Relaxed structures from a DFT study of these cases:
- dicarbonyl(methylcyclopentadienyl)(nitrosyl)molybdenum adsorbed on a full inhibitor layer of acetylacetone (enol) (bound by Hacac → C5H7O2* + ½ H2; 2.7 per nm²) on bare W(110)
- the reaction Mo(MeCp)(CO)2(NO) → O* + C8H7MoNO2* (Mo(MeCp)(CO)2(NO) = dicarbonyl(methylcyclopentadienyl)(nitrosyl)molybdenum) at a full inhibitor layer of acetylacetone (enol) (bound by Hacac → C5H7O2* + ½ H2; 2.7 per nm²) on bare W(110)
- the reaction [C5H7O2]* + Mo(MeCp)(CO)2(NO) → [C5H7O2]Mo(MeCp)(CO)(NO)* + CO (Mo(MeCp)(CO)2(NO) = dicarbonyl(methylcyclopentadienyl)(nitrosyl)molybdenum) at a full inhibitor layer of acetylacetone (enol) (bound by Hacac → C5H7O2* + ½ H2; 2.7 per nm²) on bare W(110)
- the reaction Mo(MeCp)(CO)2(NO) → Mo(MeCp)(CO)(NO)* + CO* (Mo(MeCp)(CO)2(NO) = dicarbonyl(methylcyclopentadienyl)(nitrosyl)molybdenum) at a full inhibitor layer of acetylacetone (enol) (bound by Hacac → C5H7O2* + ½ H2; 2.7 per nm²) on bare W(110)
- dicarbonyl(methylcyclopentadienyl)(nitrosyl)molybdenum adsorbed on a full inhibitor layer of acetylacetone (enol) (bound by Hacac → C5H7O2* + ½ H2; 2.7 per nm²), less one molecule per cell, on bare W(110)
- the reaction Mo(MeCp)(CO)2(NO) → O* + C8H7MoNO2* (Mo(MeCp)(CO)2(NO) = dicarbonyl(methylcyclopentadienyl)(nitrosyl)molybdenum) at a full inhibitor layer of acetylacetone (enol) (bound by Hacac → C5H7O2* + ½ H2; 2.7 per nm²), less one molecule per cell, on bare W(110)

They can include metastable forms and reference structures, such as a clean host or a free molecule. Learned potentials proposed many of the starting structures, and made any amorphous part.

A slab (C28H35MoNO11W84), relaxed in r2SCAN+rVV10 with the first 42 atoms held:
160
Lattice="12.9382 0 0 -5.9863 11.47 0 0 0 30" pbc="T T F"
W 3.862 0.273 6
W 11.586 0.819 6
W 6.373 1.365 6
W 1.159 1.912 6
W 8.883 2.458 6
W 3.669 3.004 6
W -1.545 3.55 6
W 6.179 4.096 6
W 0.965 4.643 6
W 8.69 5.189 6
W 3.476 5.735 6
W -1.738 6.281 6
W 5.986 6.827 6
W 0.772 7.374 6
W 8.497 7.92 6
W 3.283 8.466 6
W -1.931 9.012 6
W 5.793 9.558 6
W 0.579 10.104 6
W -4.635 10.651 6
W 3.09 11.197 6
W 0 0 8.235
W 7.724 0.546 8.235
W 2.51 1.092 8.235
W 10.235 1.639 8.235
W 5.021 2.185 8.235
W -0.193 2.731 8.235
W 7.531 3.277 8.235
W 2.317 3.823 8.235
W 10.042 4.37 8.235
W 4.828 4.916 8.235
W -0.386 5.462 8.235
W 7.338 6.008 8.235
W 2.124 6.554 8.235
W -3.09 7.101 8.235
W 4.635 7.647 8.235
W -0.579 8.193 8.235
W 7.145 8.739 8.235
W 1.931 9.285 8.235
W -3.283 9.832 8.235
W 4.441 10.378 8.235
W -0.772 10.924 8.235
W 8.668 5.189 10.445
W 0.753 7.373 10.432
W -1.921 8.997 10.449
W 5.781 9.562 10.44
W 3.84 0.278 10.465
W 11.599 0.827 10.45
W 6.367 1.347 10.516
W 1.152 1.894 10.501
W 8.861 2.457 10.464
W 3.655 3.008 10.47
W -1.541 3.531 10.496
W 6.162 4.064 10.494
W 0.945 4.642 10.465
W 3.476 5.715 10.51
W -1.753 6.258 10.464
W 5.98 6.82 10.468
W 8.516 7.924 10.491
W 3.268 8.442 10.459
W 0.599 10.115 10.482
W -4.637 10.632 10.519
W 3.102 11.187 10.45
W 4.438 10.298 12.532
W 2.518 1.036 12.621
W 7.561 3.254 12.635
W -0.386 5.466 12.627
W 7.356 5.963 12.592
W 2.067 6.566 12.643
W -0.572 8.145 12.561
W -0.812 10.887 12.646
W 7.865 0.509 12.704
W 10.211 1.599 12.653
W -0.133 2.776 12.728
W 2.268 3.786 12.713
W 9.982 4.364 12.674
W 4.914 4.956 12.72
W -3.095 7.093 12.677
W 4.67 7.618 12.682
W 7.051 8.693 12.654
W 1.893 9.276 12.672
W -3.16 9.792 12.728
W 4.98 2.106 12.808
W 6.904 11.384 12.828
O 11.987 1.488 14.138
O 7.513 1.893 14.245
O 4.133 3.73 14.166
O -0.616 4.195 14.292
O -3.531 8.429 14.314
O 1.487 10.641 14.312
O -3.616 11.177 14.271
O 4.53 6.399 14.362
C 2.36 5.309 14.631
C 3.141 6.56 14.63
C 8.024 8.429 14.638
C 5.509 0.569 14.741
C 10.69 1.634 14.729
C 6.161 1.889 14.69
C 10.232 3.008 14.742
C -1.989 4.276 14.686
C 0.104 10.7 14.65
C 2.849 3.928 14.767
C 7.411 9.737 14.789
C -4.956 11.082 14.757
H 9.273 3.087 15.248
H 1.418 5.405 15.168
H 7.895 6.365 15.25
H 4.592 0.568 15.327
H -0.047 8.675 15.353
H 6.499 9.691 15.376
H 4.626 11.117 15.501
H -1.781 6.215 15.585
C 7.645 7.367 15.63
H 3.357 8.491 15.557
H 6.356 3.774 15.68
C -0.295 9.689 15.689
C 10.328 0.661 15.798
H 0.829 1.483 15.805
C -2.152 5.219 15.845
H 6.571 7.398 15.816
C 2.916 7.513 15.774
H 9.244 0.668 15.926
C 6.093 2.742 15.925
H 1.849 7.653 15.945
H -1.371 9.728 15.864
C 0.84 0.417 16.01
H 2.919 2.168 15.983
C 2.659 3.224 16.064
H 9.733 5.309 16.112
H 5.109 2.735 16.381
H 1.613 3.301 16.362
H 12.841 0.149 16.493
H 8.18 7.513 16.578
H 0.232 9.877 16.634
H 1.654 0.192 16.71
H 6.814 2.361 16.659
H -1.6 4.852 16.721
H 5.179 5.651 16.709
H 3.368 7.132 16.698
H 10.799 0.892 16.761
H 3.268 3.682 16.852
O 5.143 9.55 17.532
H 7.59 5.104 17.763
C 5.386 5.447 17.751
N 5.456 8.651 18.22
C 6.659 5.169 18.307
H 3.365 5.569 18.711
C 4.429 5.407 18.807
Mo 5.933 7.21 19.21
C 7.758 7.926 19.452
O -4.099 8.31 19.552
C 6.485 4.955 19.71
C 5.107 5.095 20.019
H 7.264 4.708 20.417
C 5.365 8.073 20.898
C 4.473 4.878 21.353
H 4.192 3.828 21.466
H 3.57 5.478 21.467
O 4.996 8.525 21.89
H 5.155 5.128 22.165

A slab (C28H35MoNO11W84), relaxed in r2SCAN+rVV10 with the first 42 atoms held:
160
Lattice="12.9382 0 0 -5.9863 11.47 0 0 0 30" pbc="T T F"
W 3.862 0.273 6
W 11.586 0.819 6
W 6.373 1.365 6
W 1.159 1.912 6
W 8.883 2.458 6
W 3.669 3.004 6
W -1.545 3.55 6
W 6.179 4.096 6
W 0.965 4.643 6
W 8.69 5.189 6
W 3.476 5.735 6
W -1.738 6.281 6
W 5.986 6.827 6
W 0.772 7.374 6
W 8.497 7.92 6
W 3.283 8.466 6
W -1.931 9.012 6
W 5.793 9.558 6
W 0.579 10.104 6
W -4.635 10.651 6
W 3.09 11.197 6
W 0 0 8.235
W 7.724 0.546 8.235
W 2.51 1.092 8.235
W 10.235 1.639 8.235
W 5.021 2.185 8.235
W -0.193 2.731 8.235
W 7.531 3.277 8.235
W 2.317 3.823 8.235
W 10.042 4.37 8.235
W 4.828 4.916 8.235
W -0.386 5.462 8.235
W 7.338 6.008 8.235
W 2.124 6.554 8.235
W -3.09 7.101 8.235
W 4.635 7.647 8.235
W -0.579 8.193 8.235
W 7.145 8.739 8.235
W 1.931 9.285 8.235
W -3.283 9.832 8.235
W 4.441 10.378 8.235
W -0.772 10.924 8.235
W 8.668 5.189 10.445
W 0.753 7.373 10.432
W -1.921 8.997 10.449
W 5.781 9.562 10.439
W 3.84 0.277 10.465
W 11.599 0.826 10.451
W 6.367 1.346 10.517
W 1.153 1.893 10.501
W 8.861 2.457 10.465
W 3.655 3.008 10.469
W -1.541 3.531 10.496
W 6.162 4.063 10.494
W 0.945 4.642 10.465
W 3.476 5.715 10.509
W -1.753 6.258 10.463
W 5.98 6.82 10.467
W 8.516 7.923 10.49
W 3.268 8.442 10.458
W 0.599 10.114 10.482
W -4.638 10.631 10.52
W 3.102 11.188 10.451
W 4.439 10.299 12.531
W 2.517 1.037 12.621
W 7.559 3.254 12.636
W -0.385 5.465 12.627
W 7.356 5.963 12.591
W 2.067 6.567 12.642
W -0.573 8.144 12.562
W -0.813 10.885 12.645
W 7.866 0.511 12.707
W 10.21 1.602 12.657
W -0.132 2.775 12.727
W 2.27 3.787 12.712
W 9.983 4.365 12.672
W 4.913 4.954 12.718
W -3.096 7.093 12.678
W 4.67 7.618 12.679
W 7.051 8.691 12.654
W 1.893 9.276 12.671
W -3.163 9.791 12.731
W 4.977 2.103 12.809
W 6.904 11.382 12.832
O 11.984 1.491 14.139
O 7.501 1.894 14.248
O 4.129 3.73 14.165
O -0.599 4.192 14.292
O -3.541 8.425 14.315
O 1.489 10.64 14.312
O -3.623 11.174 14.271
O 4.536 6.397 14.355
C 2.363 5.315 14.632
C 3.149 6.562 14.627
C 8.015 8.427 14.644
C 5.504 0.556 14.741
C 10.689 1.645 14.733
C 6.146 1.882 14.691
C 10.239 3.023 14.743
C -1.97 4.284 14.682
C 0.107 10.692 14.65
C 2.845 3.933 14.767
C 7.405 9.734 14.796
C -4.963 11.08 14.76
H 1.421 5.416 15.168
H 4.586 0.549 15.324
H 9.282 3.111 15.251
H 7.891 6.364 15.251
H -0.032 8.665 15.348
H 6.491 9.688 15.38
H 3.344 8.508 15.53
H 4.617 11.132 15.512
H -1.714 6.22 15.569
C 7.635 7.362 15.635
H 6.344 3.754 15.707
C -0.288 9.676 15.686
C 10.325 0.678 15.806
H 0.824 1.482 15.81
C -2.122 5.24 15.833
H 6.561 7.386 15.821
C 2.94 7.52 15.77
H 9.242 0.691 15.936
C 6.07 2.72 15.935
H -1.364 9.708 15.86
C 0.836 0.415 16.014
H 2.906 2.172 15.981
H 1.877 7.629 15.986
C 2.649 3.228 16.063
H 9.764 5.37 16.082
H 5.08 2.711 16.379
H 1.601 3.307 16.354
H 12.838 0.146 16.498
H 8.17 7.508 16.584
H 0.238 9.865 16.632
H 1.651 0.19 16.712
H 6.78 2.32 16.668
H -1.597 4.862 16.72
H 3.447 7.158 16.672
H 10.799 0.911 16.767
H 3.253 3.684 16.857
H 5.287 5.471 16.924
H 7.94 5.048 17.278
O 5.093 9.556 17.506
C 5.3 5.391 18.004
H 7.912 3.618 18.306
C 7.795 4.705 18.301
N 5.356 8.69 18.254
H 3.174 5.826 18.566
C 6.437 5.079 18.797
H 8.586 5.127 18.921
C 4.181 5.58 18.87
Mo 5.756 7.297 19.343
C 7.643 7.861 19.451
O -4.177 8.131 19.478
C 6.014 5.09 20.163
C 4.626 5.395 20.2
H 6.641 4.871 21.015
C 5.351 8.352 20.968
H 4.016 5.47 21.088
O 5.084 8.937 21.922

A slab (C28H35MoNO11W84), relaxed in r2SCAN+rVV10 with the first 42 atoms held:
160
Lattice="12.9382 0 0 -5.9863 11.47 0 0 0 30" pbc="T T F"
W 3.862 0.273 6
W 11.586 0.819 6
W 6.373 1.365 6
W 1.159 1.912 6
W 8.883 2.458 6
W 3.669 3.004 6
W -1.545 3.55 6
W 6.179 4.096 6
W 0.965 4.643 6
W 8.69 5.189 6
W 3.476 5.735 6
W -1.738 6.281 6
W 5.986 6.827 6
W 0.772 7.374 6
W 8.497 7.92 6
W 3.283 8.466 6
W -1.931 9.012 6
W 5.793 9.558 6
W 0.579 10.104 6
W -4.635 10.651 6
W 3.09 11.197 6
W 0 0 8.235
W 7.724 0.546 8.235
W 2.51 1.092 8.235
W 10.235 1.639 8.235
W 5.021 2.185 8.235
W -0.193 2.731 8.235
W 7.531 3.277 8.235
W 2.317 3.823 8.235
W 10.042 4.37 8.235
W 4.828 4.916 8.235
W -0.386 5.462 8.235
W 7.338 6.008 8.235
W 2.124 6.554 8.235
W -3.09 7.101 8.235
W 4.635 7.647 8.235
W -0.579 8.193 8.235
W 7.145 8.739 8.235
W 1.931 9.285 8.235
W -3.283 9.832 8.235
W 4.441 10.378 8.235
W -0.772 10.924 8.235
W 6.169 4.092 10.447
W 8.664 5.188 10.441
W 0.742 7.378 10.41
W -1.923 9.017 10.438
W 0.607 10.117 10.438
W 3.846 0.291 10.453
W 11.599 0.806 10.491
W 6.388 1.359 10.481
W 1.162 1.907 10.491
W 8.877 2.464 10.452
W 3.659 3.009 10.461
W -1.542 3.527 10.493
W 0.943 4.631 10.464
W 3.475 5.722 10.467
W -1.775 6.259 10.461
W 5.988 6.848 10.481
W 8.513 7.936 10.496
W 3.284 8.468 10.534
W 5.792 9.551 10.516
W -4.632 10.636 10.519
W 3.112 11.176 10.507
W -0.607 8.12 12.507
W 10.214 1.597 12.649
W 5.05 2.131 12.629
W 4.882 4.941 12.634
W -0.425 5.468 12.621
W 7.318 5.966 12.574
W 2.012 6.538 12.58
W -0.718 10.878 12.637
W 7.764 0.622 12.673
W 2.576 1.083 12.675
W -0.113 2.769 12.72
W 7.546 3.262 12.66
W 2.31 3.786 12.747
W 9.982 4.392 12.671
W -3.16 7.12 12.677
W 1.847 9.227 12.718
W -3.112 9.839 12.662
W 4.598 7.497 12.845
W 7.07 8.764 12.845
W 4.495 10.307 12.799
W -5.911 11.465 12.783
N 5.469 8.809 14.081
O 3.113 9.702 14.062
O 0.911 10.858 14.123
O 12.098 1.512 14.184
O 7.583 1.967 14.325
O -0.611 4.198 14.269
O -3.256 8.56 14.3
O -3.198 11.287 14.294
O 4.133 4.254 14.36
C 2.007 5.361 14.568
C 10.775 1.637 14.713
C 6.253 2.192 14.711
C 10.257 2.999 14.654
C -1.979 4.28 14.662
C 2.404 6.8 14.697
C 8.327 8.661 14.68
C -5.204 10.016 14.719
C -0.324 11.119 14.749
C -4.553 11.328 14.656
C 5.346 1.072 14.769
O 3.769 7.042 14.827
C 2.865 4.202 14.862
H 1.043 5.189 15.033
H 9.306 3.044 15.175
H 4.437 1.278 15.322
H 0.455 7.3 15.365
H 6.861 10.04 15.357
H 6.665 4.141 15.529
H 8.497 6.707 15.463
H 1.604 8.632 15.537
H 1.329 1.787 15.572
C 1.482 7.556 15.631
H -0.681 9.186 15.607
H -1.823 6.176 15.671
H 4.771 11.212 15.676
C 8.088 7.67 15.778
C 1.217 0.744 15.851
C 10.451 0.77 15.873
C 6.256 3.178 15.85
C -2.123 5.146 15.882
C -0.688 10.236 15.897
H 9.372 0.76 16.027
H 7.032 7.524 15.983
C 2.764 3.613 16.235
H 9.779 5.151 16.221
Mo 4.788 8.279 16.153
H -1.7 10.482 16.219
H 0.229 0.605 16.279
H 3.175 2.607 16.29
H 5.269 3.339 16.266
H 1.956 0.487 16.618
H 6.902 2.767 16.635
H 1.726 3.581 16.563
H -1.5 4.754 16.696
H 1.634 7.297 16.682
H 8.582 7.985 16.706
H 0.003 10.381 16.736
H 10.936 1.111 16.795
H 5.421 5.777 16.777
H 3.319 4.245 16.939
C 3.466 9.319 17.021
C 5.787 9.617 17.195
C 5.119 6.559 17.465
H 2.932 6.258 17.637
O 2.7 10.009 17.564
O 6.263 10.448 17.857
C 3.811 6.783 17.972
H 7.05 7.412 18.193
C 5.973 7.387 18.263
C 3.928 7.469 19.241
C 5.228 7.836 19.43
H 3.096 7.728 19.879
H 6.145 9.616 20.187
C 5.808 8.637 20.539
H 6.678 8.14 20.977
H 5.074 8.796 21.329

A slab (C20H28O8W84), relaxed in r2SCAN+rVV10 with the first 42 atoms held:
140
Lattice="12.9382 0 0 -5.9863 11.47 0 0 0 25" pbc="T T F"
W 3.862 0.273 6
W 11.586 0.819 6
W 6.373 1.365 6
W 1.159 1.912 6
W 8.883 2.458 6
W 3.669 3.004 6
W -1.545 3.55 6
W 6.179 4.096 6
W 0.965 4.643 6
W 8.69 5.189 6
W 3.476 5.735 6
W -1.738 6.281 6
W 5.986 6.827 6
W 0.772 7.374 6
W 8.497 7.92 6
W 3.283 8.466 6
W -1.931 9.012 6
W 5.793 9.558 6
W 0.579 10.104 6
W -4.635 10.651 6
W 3.09 11.197 6
W 0 0 8.235
W 7.724 0.546 8.235
W 2.51 1.092 8.235
W 10.235 1.639 8.235
W 5.021 2.185 8.235
W -0.193 2.731 8.235
W 7.531 3.277 8.235
W 2.317 3.823 8.235
W 10.042 4.37 8.235
W 4.828 4.916 8.235
W -0.386 5.462 8.235
W 7.338 6.008 8.235
W 2.124 6.554 8.235
W -3.09 7.101 8.235
W 4.635 7.647 8.235
W -0.579 8.193 8.235
W 7.145 8.739 8.235
W 1.931 9.285 8.235
W -3.283 9.832 8.235
W 4.441 10.378 8.235
W -0.772 10.924 8.235
W 3.832 0.266 10.444
W 8.669 5.192 10.437
W -1.923 8.992 10.443
W 5.776 9.556 10.449
W 11.595 0.829 10.457
W 6.373 1.348 10.502
W 1.155 1.897 10.512
W 8.864 2.458 10.464
W 3.659 3.005 10.456
W -1.535 3.53 10.501
W 6.168 4.075 10.481
W 0.969 4.648 10.501
W 3.481 5.737 10.507
W -1.751 6.257 10.465
W 5.985 6.821 10.458
W 0.764 7.372 10.455
W 8.511 7.923 10.492
W 3.265 8.442 10.472
W 0.6 10.112 10.477
W -4.646 10.628 10.518
W 3.098 11.196 10.455
W 4.43 10.321 12.524
W 2.549 1.084 12.624
W 7.551 3.275 12.636
W 4.866 4.961 12.645
W -0.379 5.486 12.63
W 7.319 5.961 12.592
W -0.586 8.147 12.57
W -0.822 10.867 12.622
W 7.845 0.541 12.738
W 10.196 1.615 12.678
W 4.996 2.073 12.687
W -0.123 2.784 12.721
W 2.382 3.774 12.72
W 9.961 4.363 12.67
W 2.049 6.585 12.748
W -3.105 7.089 12.667
W 7.06 8.699 12.654
W 1.872 9.28 12.66
W -3.171 9.798 12.718
W 4.648 7.631 12.759
W 6.903 11.387 12.838
O 12.001 1.516 14.147
O 7.305 1.96 14.24
O -3.627 11.178 14.238
O -0.644 4.213 14.267
O 3.747 4.401 14.347
O -3.522 8.437 14.308
O 1.388 10.69 14.31
C 5.367 0.581 14.713
C 10.707 1.656 14.745
C 5.929 1.942 14.675
C 10.215 3.021 14.725
C -2.015 4.299 14.671
C 2.553 4.962 14.744
C 8.038 8.429 14.653
C 0.009 10.739 14.661
O 4.595 7.284 14.755
C 7.417 9.731 14.803
C -4.959 11.087 14.754
C 2.388 6.38 15.018
C 3.32 7.423 15.081
H 4.411 0.54 15.231
H 9.26 3.088 15.242
H 7.971 6.368 15.265
H -0.113 8.71 15.365
H 3.388 9.539 15.444
H 6.505 9.674 15.392
H 1.919 3.043 15.477
H 1.449 6.594 15.518
H -1.799 6.228 15.59
C 7.69 7.358 15.649
H 4.766 11.193 15.621
H 6.057 3.818 15.704
C -0.404 9.719 15.685
H 0.958 1.489 15.828
C 1.898 4.086 15.792
C -2.159 5.226 15.845
H 6.619 7.352 15.847
H -1.488 9.726 15.802
C 10.395 0.727 15.867
C 5.758 2.787 15.905
C 3.026 8.628 15.919
C 0.91 0.42 16.02
H 9.313 0.675 15.996
H 0.871 4.38 15.984
H 9.733 5.304 16.139
H 1.97 8.742 16.142
H 4.712 2.796 16.213
H -0.03 0.211 16.525
H 8.236 7.52 16.588
H 1.727 0.143 16.697
H 6.365 2.389 16.729
H 2.486 4.177 16.714
H -1.588 4.85 16.704
H 0.059 9.925 16.66
H 10.85 1.045 16.813
H 3.575 8.489 16.858

A slab (C28H35MoNO11W84), relaxed in r2SCAN+rVV10 with the first 42 atoms held:
160
Lattice="12.9382 0 0 -5.9863 11.47 0 0 0 30" pbc="T T F"
W 3.862 0.273 6
W 11.586 0.819 6
W 6.373 1.365 6
W 1.159 1.912 6
W 8.883 2.458 6
W 3.669 3.004 6
W -1.545 3.55 6
W 6.179 4.096 6
W 0.965 4.643 6
W 8.69 5.189 6
W 3.476 5.735 6
W -1.738 6.281 6
W 5.986 6.827 6
W 0.772 7.374 6
W 8.497 7.92 6
W 3.283 8.466 6
W -1.931 9.012 6
W 5.793 9.558 6
W 0.579 10.104 6
W -4.635 10.651 6
W 3.09 11.197 6
W 0 0 8.235
W 7.724 0.546 8.235
W 2.51 1.092 8.235
W 10.235 1.639 8.235
W 5.021 2.185 8.235
W -0.193 2.731 8.235
W 7.531 3.277 8.235
W 2.317 3.823 8.235
W 10.042 4.37 8.235
W 4.828 4.916 8.235
W -0.386 5.462 8.235
W 7.338 6.008 8.235
W 2.124 6.554 8.235
W -3.09 7.101 8.235
W 4.635 7.647 8.235
W -0.579 8.193 8.235
W 7.145 8.739 8.235
W 1.931 9.285 8.235
W -3.283 9.832 8.235
W 4.441 10.378 8.235
W -0.772 10.924 8.235
W 3.835 0.284 10.446
W 8.684 5.188 10.441
W 0.759 7.381 10.43
W -1.92 8.997 10.436
W 11.59 0.823 10.455
W 6.372 1.365 10.541
W 1.143 1.9 10.494
W 8.859 2.451 10.458
W 3.658 3.01 10.457
W -1.542 3.527 10.499
W 6.172 4.073 10.507
W 0.94 4.642 10.452
W 3.474 5.739 10.488
W -1.745 6.262 10.458
W 5.973 6.825 10.49
W 8.506 7.922 10.491
W 3.275 8.441 10.467
W 5.768 9.539 10.464
W 0.605 10.117 10.471
W -4.651 10.631 10.51
W 3.097 11.186 10.458
W 2.505 1.041 12.608
W 10.015 4.371 12.64
W -0.361 5.474 12.617
W 7.454 6.07 12.62
W 2.111 6.531 12.625
W -0.568 8.137 12.556
W 4.417 10.281 12.553
W -0.82 10.872 12.603
W 7.838 0.519 12.744
W 10.186 1.598 12.658
W -0.133 2.772 12.738
W 7.58 3.26 12.694
W 2.28 3.8 12.708
W 4.97 4.904 12.693
W -3.044 7.131 12.671
W 7.041 8.69 12.682
W 1.893 9.278 12.659
W -3.166 9.815 12.687
W 4.923 2.034 12.833
W 6.881 11.379 12.818
W 4.575 7.59 12.943
C 6.431 4.779 13.992
O 11.977 1.482 14.139
O 3.985 3.738 14.061
O 7.336 1.863 14.255
O -0.652 4.188 14.258
O -3.423 8.521 14.297
O 1.393 10.614 14.317
O -3.567 11.216 14.268
O 7.571 4.733 14.55
C 8.144 8.493 14.64
C -0.004 10.63 14.619
C 5.385 0.486 14.719
C 10.686 1.636 14.733
C 10.217 3.001 14.749
C -2.019 4.276 14.684
C 2.315 5.382 14.686
C 2.899 6.772 14.714
C 7.448 9.787 14.702
C -4.92 11.144 14.707
C 5.994 1.81 14.757
C 2.808 4.015 14.792
O 4.268 7.035 14.948
H 1.355 5.387 15.198
H 4.44 0.452 15.254
H 9.259 3.08 15.256
H 0.983 7.481 15.326
H -0.48 8.601 15.264
H 6.558 9.708 15.318
H 2.253 8.717 15.402
H 4.641 11.118 15.461
H -1.847 6.213 15.604
H 8.364 6.584 15.572
C 2.024 7.663 15.563
C -0.487 9.629 15.635
C 10.328 0.65 15.79
H 0.821 1.518 15.805
H 2.842 2.146 15.789
C 7.901 7.547 15.764
H 9.244 0.644 15.919
H 5.642 3.626 15.919
C -2.146 5.194 15.867
H 6.833 7.378 15.894
H -1.523 9.855 15.885
C 0.848 0.446 15.977
C 2.655 3.195 16.017
C 5.874 2.572 16.052
H 9.763 5.209 16.226
H 12.844 0.159 16.438
H 1.648 3.307 16.417
H 0.121 9.67 16.548
H 6.827 2.509 16.585
H 2.169 7.434 16.624
H 1.654 0.219 16.685
H 5.107 2.132 16.687
H -1.507 4.84 16.685
H 8.313 7.952 16.698
H 10.796 0.867 16.758
H 3.353 3.524 16.786
H 3.732 9.839 16.91
Mo 4.654 6.909 17.313
H 6.391 9.486 17.333
C 6.138 5.655 17.387
O 7.076 5.018 17.662
C 4.185 9.235 17.679
N 3.447 5.694 17.82
C 5.585 9.022 17.879
O 2.602 5.138 18.453
C 3.491 8.503 18.658
H 2.418 8.431 18.765
H 7.849 7.67 18.904
C 5.753 8.134 18.981
C 4.45 7.798 19.442
C 7.039 7.744 19.628
H 6.95 6.78 20.129
H 4.23 7.133 20.265
H 7.322 8.491 20.374

A slab (C27H35MoNO10W84), relaxed in r2SCAN+rVV10 with the first 42 atoms held:
158
Lattice="12.9382 0 0 -5.9863 11.47 0 0 0 30" pbc="T T F"
W 3.862 0.273 6
W 11.586 0.819 6
W 6.373 1.365 6
W 1.159 1.912 6
W 8.883 2.458 6
W 3.669 3.004 6
W -1.545 3.55 6
W 6.179 4.096 6
W 0.965 4.643 6
W 8.69 5.189 6
W 3.476 5.735 6
W -1.738 6.281 6
W 5.986 6.827 6
W 0.772 7.374 6
W 8.497 7.92 6
W 3.283 8.466 6
W -1.931 9.012 6
W 5.793 9.558 6
W 0.579 10.104 6
W -4.635 10.651 6
W 3.09 11.197 6
W 0 0 8.235
W 7.724 0.546 8.235
W 2.51 1.092 8.235
W 10.235 1.639 8.235
W 5.021 2.185 8.235
W -0.193 2.731 8.235
W 7.531 3.277 8.235
W 2.317 3.823 8.235
W 10.042 4.37 8.235
W 4.828 4.916 8.235
W -0.386 5.462 8.235
W 7.338 6.008 8.235
W 2.124 6.554 8.235
W -3.09 7.101 8.235
W 4.635 7.647 8.235
W -0.579 8.193 8.235
W 7.145 8.739 8.235
W 1.931 9.285 8.235
W -3.283 9.832 8.235
W 4.441 10.378 8.235
W -0.772 10.924 8.235
W 8.672 5.185 10.446
W 0.754 7.377 10.428
W -1.922 9.004 10.444
W 3.839 0.285 10.46
W 11.597 0.819 10.452
W 6.37 1.354 10.513
W 1.154 1.892 10.497
W 8.861 2.461 10.472
W 3.649 3.01 10.456
W -1.537 3.53 10.497
W 6.168 4.079 10.477
W 0.943 4.643 10.458
W 3.486 5.743 10.493
W -1.758 6.259 10.463
W 5.988 6.835 10.467
W 8.511 7.922 10.503
W 3.273 8.443 10.473
W 5.774 9.539 10.464
W 0.598 10.12 10.478
W -4.643 10.629 10.523
W 3.104 11.18 10.457
W -0.579 8.154 12.538
W 4.424 10.273 12.55
W 2.515 1.061 12.619
W 10.225 1.586 12.646
W 4.936 4.954 12.595
W -0.381 5.477 12.618
W 7.344 5.962 12.611
W 2.108 6.548 12.622
W -0.809 10.917 12.65
W 7.863 0.503 12.692
W -0.117 2.78 12.725
W 7.562 3.247 12.667
W 2.282 3.809 12.693
W 9.99 4.371 12.676
W -3.103 7.099 12.665
W 7.036 8.674 12.679
W 1.874 9.28 12.675
W -3.141 9.815 12.716
W 5.007 2.133 12.756
W 6.897 11.372 12.824
W 4.599 7.562 12.939
O 12.002 1.492 14.125
O 4.247 3.896 14.178
O 7.62 1.891 14.26
O -0.592 4.197 14.276
O -3.435 8.466 14.302
O 1.413 10.674 14.313
O -3.594 11.202 14.262
C 6.258 1.983 14.643
C 8.126 8.442 14.627
C 5.509 0.712 14.676
C 10.711 1.647 14.723
C 10.259 3.021 14.747
C -1.959 4.282 14.688
C 2.345 5.332 14.659
C 2.866 6.746 14.697
C 0.037 10.802 14.663
C -4.939 11.092 14.736
C 2.977 4.024 14.756
C 7.465 9.727 14.775
O 4.238 6.997 14.938
H 1.388 5.267 15.17
H 8.136 6.382 15.237
H 4.604 0.777 15.275
H 9.308 3.104 15.265
H 0.93 7.424 15.288
H 2.188 8.669 15.422
H 6.556 9.649 15.359
H -0.354 8.859 15.525
H 4.697 11.139 15.464
H 6.479 3.883 15.605
H -1.787 6.232 15.579
C 7.807 7.361 15.608
C 1.967 7.608 15.557
H 2.965 2.12 15.721
C 10.361 0.666 15.785
H 0.838 1.487 15.801
H 6.732 7.303 15.773
C -0.43 9.914 15.782
H 9.277 0.642 15.904
C 6.194 2.861 15.858
C -2.1 5.221 15.855
C 0.849 0.419 15.994
C 2.752 3.163 15.951
H -1.481 10.121 15.987
H 9.804 5.258 16.195
H 5.21 2.886 16.31
H 1.716 3.252 16.273
H 12.846 0.153 16.47
H 6.905 2.48 16.6
H 2.088 7.361 16.618
H 8.306 7.536 16.571
H 1.66 0.193 16.698
H -1.478 4.874 16.69
H 0.153 10.099 16.694
H 10.818 0.896 16.755
H 3.376 3.488 16.785
H 3.753 9.826 16.797
Mo 4.598 6.905 17.335
H 6.394 9.435 17.336
C 6.087 5.673 17.485
C 4.166 9.245 17.606
O 7.025 5.056 17.804
N 3.389 5.683 17.829
C 5.554 9.009 17.862
O 2.534 5.108 18.427
C 3.421 8.567 18.585
H 2.344 8.527 18.657
H 7.751 7.664 19.003
C 5.662 8.157 19
C 4.336 7.866 19.425
C 6.919 7.766 19.7
H 6.802 6.816 20.221
H 4.072 7.236 20.262
H 7.187 8.528 20.436
